Relaxed structures: TiNbSe

Sheets with different numbers of (001) layers were taken from layered TiNbSe, stacked as in the bulk. Indices refer to the conventional cell of the ordered crystal (P4/nmm). Each sheet stands free in vacuum, and its atoms and in-plane lattice relaxed.

TiNbSe (P4/nmm), relaxed in LDA (Quantum ESPRESSO):
{"group": "P4/nmm", "origin": 2, "cell": {"a": 3.3, "c": 9.507}, "sites": [["Nb", "2c", 0.25, 0.25, 0.078], ["Se", "2c", 0.25, 0.25, 0.3653], ["Ti", "2c", 0.25, 0.25, 0.7448]]}

TiNbSe (P4/nmm), relaxed in r2SCAN+rVV10 (our DFT code):
{"group": "P4/nmm", "origin": 2, "cell": {"a": 3.353, "c": 9.92}, "sites": [["Nb", "2c", 0.25, 0.25, 0.0763], ["Se", "2c", 0.25, 0.25, 0.3546], ["Ti", "2c", 0.25, 0.25, 0.7518]]}

A sheet of TiNbSe (P4/nmm), 1 layer, relaxed in r2SCAN+D3(BJ) (our DFT code):
6
Lattice="3.342 0 0 0 3.342 0 0 0 20.1552" pbc="T T F"
Se 1.671 0 6.546
Ti 0 1.671 7.625
Nb 1.671 0 9.314
Nb 0 1.671 10.842
Ti 1.671 0 12.531
Se 0 1.671 13.609

A sheet of TiNbSe (P4/nmm), 1 layer, relaxed in rVV10 (our DFT code):
6
Lattice="3.3804 0 0 0 3.3804 0 0 0 20.1552" pbc="T T F"
Se 1.69 0 6.486
Ti 0 1.69 7.608
Nb 1.69 0 9.301
Nb 0 1.69 10.854
Ti 1.69 0 12.547
Se 0 1.69 13.669

A sheet of TiNbSe (P4/nmm), 1 layer, relaxed in LDA (Quantum ESPRESSO):
6
Lattice="3.2952 0 0 0 3.2952 0 0 0 20.1552" pbc="T T F"
Se 1.648 0 6.592
Ti 0 1.648 7.662
Nb 1.648 0 9.325
Nb 0 1.648 10.83
Ti 1.648 0 12.493
Se 0 1.648 13.564

A sheet of TiNbSe (P4/nmm), 1 layer, relaxed in r2SCAN+rVV10 (our DFT code):
6
Lattice="3.3484 0 0 0 3.3484 0 0 0 20.1552" pbc="T T F"
Se 1.674 0 6.546
Ti 0 1.674 7.622
Nb 1.674 0 9.313
Nb 0 1.674 10.842
Ti 1.674 0 12.533
Se 0 1.674 13.609

A sheet of TiNbSe (P4/nmm), 2 layers, relaxed in r2SCAN+D3(BJ) (our DFT code):
12
Lattice="3.3442 0 0 0 3.3442 0 0 0 30.2245" pbc="T T F"
Se 1.672 0 6.702
Ti 0 1.672 7.78
Nb 1.672 0 9.468
Nb 0 1.672 10.984
Ti 1.672 0 12.692
Se 0 1.672 13.74
Se 1.672 0 16.484
Ti 0 1.672 17.533
Nb 1.672 0 19.24
Nb 0 1.672 20.757
Ti 1.672 0 22.445
Se 0 1.672 23.523

A sheet of TiNbSe (P4/nmm), 2 layers, relaxed in rVV10 (our DFT code):
12
Lattice="3.383 0 0 0 3.383 0 0 0 30.2245" pbc="T T F"
Se 1.692 0 6.495
Ti 0 1.692 7.617
Nb 1.692 0 9.309
Nb 0 1.692 10.855
Ti 1.692 0 12.56
Se 0 1.692 13.666
Se 1.692 0 16.558
Ti 0 1.692 17.664
Nb 1.692 0 19.369
Nb 0 1.692 20.916
Ti 1.692 0 22.608
Se 0 1.692 23.729

A sheet of TiNbSe (P4/nmm), 2 layers, relaxed in LDA (Quantum ESPRESSO):
12
Lattice="3.3024 0 0 0 3.3024 0 0 0 30.2245" pbc="T T F"
Se 1.651 0 6.914
Ti 0 1.651 7.981
Nb 1.651 0 9.643
Nb 0 1.651 11.128
Ti 1.651 0 12.821
Se 0 1.651 13.856
Se 1.651 0 16.368
Ti 0 1.651 17.403
Nb 1.651 0 19.096
Nb 0 1.651 20.582
Ti 1.651 0 22.243
Se 0 1.651 23.311

A sheet of TiNbSe (P4/nmm), 2 layers, relaxed in r2SCAN+rVV10 (our DFT code):
12
Lattice="3.352 0 0 0 3.352 0 0 0 30.2245" pbc="T T F"
Se 1.676 0 6.651
Ti 0 1.676 7.726
Nb 1.676 0 9.417
Nb 0 1.676 10.937
Ti 1.676 0 12.644
Se 0 1.676 13.699
Se 1.676 0 16.525
Ti 0 1.676 17.58
Nb 1.676 0 19.288
Nb 0 1.676 20.807
Ti 1.676 0 22.498
Se 0 1.676 23.573
